Relaxed surfaces of Ti3ZnN (Cmcm)

Miller indices refer to the conventional cell with roughly a = 3.1 Å, b = 10.6 Å, c = 8.3 Å. A slab's termination, or an adsorbate's site, needn't be the most stable one. Unless it was free, the lattice is the bulk crystal's, which may come from another functional.

A (010) slab with F added as an adsorbate (FN8Ti24Zn8), relaxed in r2SCAN with the first 22 atoms held:
41
Lattice="6.1275 0 0 0 8.2921 0 0 0 25.2457" pbc="T T F"
Zn 0 2.073 6.161
Zn 3.064 2.073 6.161
Ti 0 4.601 7.447
Ti 3.064 4.601 7.447
Ti 0 7.837 7.447
Ti 3.064 7.837 7.447
Ti 1.532 2.073 8.26
Ti 4.596 2.073 8.26
N 1.532 4.172 8.699
N 4.596 4.172 8.699
N 1.532 8.266 8.699
N 4.596 8.266 8.699
Ti 1.532 6.219 9.225
Ti 4.596 6.219 9.225
Ti 0 0.34 10.026
Ti 3.064 0.34 10.026
Ti 0 3.806 10.026
Ti 3.064 3.806 10.026
Zn 1.532 2.073 11.362
Zn 4.596 2.073 11.362
Zn 0 6.219 11.384
Zn 3.064 6.219 11.384
Ti 1.532 4.494 12.744
Ti 4.596 4.488 12.715
Ti 1.532 7.944 12.744
Ti 4.596 7.95 12.715
Ti -0.001 2.073 13.491
Ti 3.064 2.073 13.491
N 0.018 0.026 14.06
N 3.046 0.026 14.06
N 0.018 4.12 14.06
N 3.046 4.12 14.06
Ti 3.066 6.219 14.507
Ti 6.125 6.219 14.507
Ti 4.596 0.43 15.275
Ti 4.596 3.716 15.275
Ti 1.532 0.583 15.359
Ti 1.532 3.564 15.359
Zn 1.532 6.219 16.585
Zn 4.596 6.219 16.598
F 1.532 2.073 16.748

A (010) slab with F added as an adsorbate (FN8Ti24Zn8), relaxed in r2SCAN with the first 22 atoms held:
41
Lattice="6.1275 0 0 0 8.2921 0 0 0 25.2457" pbc="T T F"
Zn 0 2.073 6.161
Zn 3.064 2.073 6.161
Ti 0 4.601 7.447
Ti 3.064 4.601 7.447
Ti 0 7.837 7.447
Ti 3.064 7.837 7.447
Ti 1.532 2.073 8.26
Ti 4.596 2.073 8.26
N 1.532 4.172 8.699
N 4.596 4.172 8.699
N 1.532 8.266 8.699
N 4.596 8.266 8.699
Ti 1.532 6.219 9.225
Ti 4.596 6.219 9.225
Ti 0 0.34 10.026
Ti 3.064 0.34 10.026
Ti 0 3.806 10.026
Ti 3.064 3.806 10.026
Zn 1.532 2.073 11.362
Zn 4.596 2.073 11.362
Zn 0 6.219 11.384
Zn 3.064 6.219 11.384
Ti 1.537 4.498 12.741
Ti 4.59 4.498 12.741
Ti 1.537 7.941 12.741
Ti 4.59 7.941 12.741
Ti 0 2.073 13.405
Ti 3.064 2.073 13.529
N 3.064 0.025 14.066
N 0 0.064 14.06
N 0 4.082 14.06
N 3.064 4.121 14.066
Ti 0 6.219 14.505
Ti 3.064 6.219 14.528
Ti 1.534 0.489 15.314
Ti 4.594 0.489 15.314
Ti 1.534 3.657 15.314
Ti 4.594 3.657 15.314
F 0 2.073 16.209
Zn 1.509 6.219 16.604
Zn 4.618 6.219 16.604

A (130) slab with F added as an adsorbate (FN8Ti24Zn8), relaxed in r2SCAN with the first 20 atoms held:
41
Lattice="7.027 0 0 0 8.2921 0 0 0 22.7557" pbc="T T F"
Zn 1.959 6.219 6.181
Ti 6.969 4.471 6.481
Ti 4.642 6.219 6.511
Ti 6.969 7.967 6.481
N 5.023 0.029 6.58
N 5.023 4.117 6.58
Ti 3.064 0.367 7.001
Ti 5.329 2.073 7.044
Ti 3.064 3.779 7.001
Zn 0.987 2.073 7.093
Zn 0.067 6.219 8.378
Ti 5.061 4.486 8.717
Ti 2.78 6.219 8.69
Ti 5.061 7.952 8.717
N 3.037 0.008 9.015
N 3.037 4.138 9.015
Ti 1.02 0.348 9.207
Ti 1.02 3.798 9.207
Ti 3.421 2.073 9.259
Zn 6.051 2.073 9.536
Zn 5.002 6.219 10.776
Ti 3.012 4.476 11.045
Ti 0.62 6.219 10.987
Ti 3.012 7.962 11.045
N 1.004 4.156 11.261
N 1.004 8.282 11.261
Ti 6.02 0.336 11.535
Ti 6.02 3.81 11.535
Ti 1.269 2.073 11.559
Zn 3.98 2.073 11.861
Zn 3.181 6.219 13.064
Ti 0.979 4.573 13.283
Ti 5.815 6.219 13.294
Ti 0.979 7.865 13.283
N 6.027 0.04 13.645
N 6.027 4.106 13.645
Ti 6.453 2.073 13.747
Ti 4.097 0.327 13.754
Ti 4.097 3.818 13.755
Zn 2.095 2.073 14.056
F 0.475 6.218 14.538

A (130) slab with F added as an adsorbate (FN8Ti24Zn8), relaxed in r2SCAN with the first 20 atoms held:
41
Lattice="7.027 0 0 0 8.2921 0 0 0 22.7557" pbc="T T F"
Zn 1.959 6.219 6.181
Ti 6.969 4.471 6.481
Ti 4.642 6.219 6.511
Ti 6.969 7.967 6.481
N 5.023 0.029 6.58
N 5.023 4.117 6.58
Ti 3.064 0.367 7.001
Ti 5.329 2.073 7.044
Ti 3.064 3.779 7.001
Zn 0.987 2.073 7.093
Zn 0.067 6.219 8.378
Ti 5.061 4.486 8.717
Ti 2.78 6.219 8.69
Ti 5.061 7.952 8.717
N 3.037 0.008 9.015
N 3.037 4.138 9.015
Ti 1.02 0.348 9.207
Ti 1.02 3.798 9.207
Ti 3.421 2.073 9.259
Zn 6.051 2.073 9.536
Zn 5.012 6.219 10.717
Ti 0.622 6.219 10.998
Ti 3.019 4.499 11.055
Ti 3.019 7.939 11.055
N 0.995 4.158 11.241
N 0.995 8.28 11.241
Ti 5.99 0.33 11.53
Ti 1.235 2.073 11.5
Ti 5.99 3.816 11.53
Zn 3.95 2.073 11.884
Zn 3.066 6.219 13.215
Ti 5.712 6.219 13.211
Ti 0.986 4.487 13.253
Ti 0.986 7.951 13.253
N 6.067 4.201 13.643
N 6.067 8.237 13.643
Ti 6.432 2.073 13.736
Ti 4.133 0.405 13.866
Ti 4.132 3.741 13.866
Zn 2.001 2.073 13.951
F 4.858 2.073 15.061

A (130) slab with F added as an adsorbate (FN8Ti24Zn8), relaxed in r2SCAN with the first 20 atoms held:
41
Lattice="7.027 0 0 0 8.2921 0 0 0 22.7557" pbc="T T F"
Zn 1.959 6.219 6.181
Ti 6.969 4.471 6.481
Ti 4.642 6.219 6.511
Ti 6.969 7.967 6.481
N 5.023 0.029 6.58
N 5.023 4.117 6.58
Ti 3.064 0.367 7.001
Ti 5.329 2.073 7.044
Ti 3.064 3.779 7.001
Zn 0.987 2.073 7.093
Zn 0.067 6.219 8.378
Ti 5.061 4.486 8.717
Ti 2.78 6.219 8.69
Ti 5.061 7.952 8.717
N 3.037 0.008 9.015
N 3.037 4.138 9.015
Ti 1.02 0.348 9.207
Ti 1.02 3.798 9.207
Ti 3.421 2.073 9.259
Zn 6.051 2.073 9.536
Zn 5.006 6.219 10.746
Ti 3.027 4.47 11.043
Ti 0.634 6.221 10.991
Ti 3.01 7.947 11.023
N 0.998 0.001 11.245
N 0.998 4.161 11.236
Ti 6.003 0.33 11.528
Ti 1.243 2.082 11.526
Ti 6 3.807 11.541
Zn 3.966 2.035 11.931
Zn 3.102 6.244 13.098
Ti 0.99 4.531 13.246
Ti 5.764 6.222 13.242
Ti 0.991 7.93 13.246
N 6.083 8.272 13.649
Ti 6.428 2.086 13.73
N 6.064 4.181 13.687
Ti 4.116 3.823 13.77
Zn 2.095 2.089 13.99
Ti 4.169 0.314 14.113
F 4.058 0.062 15.878
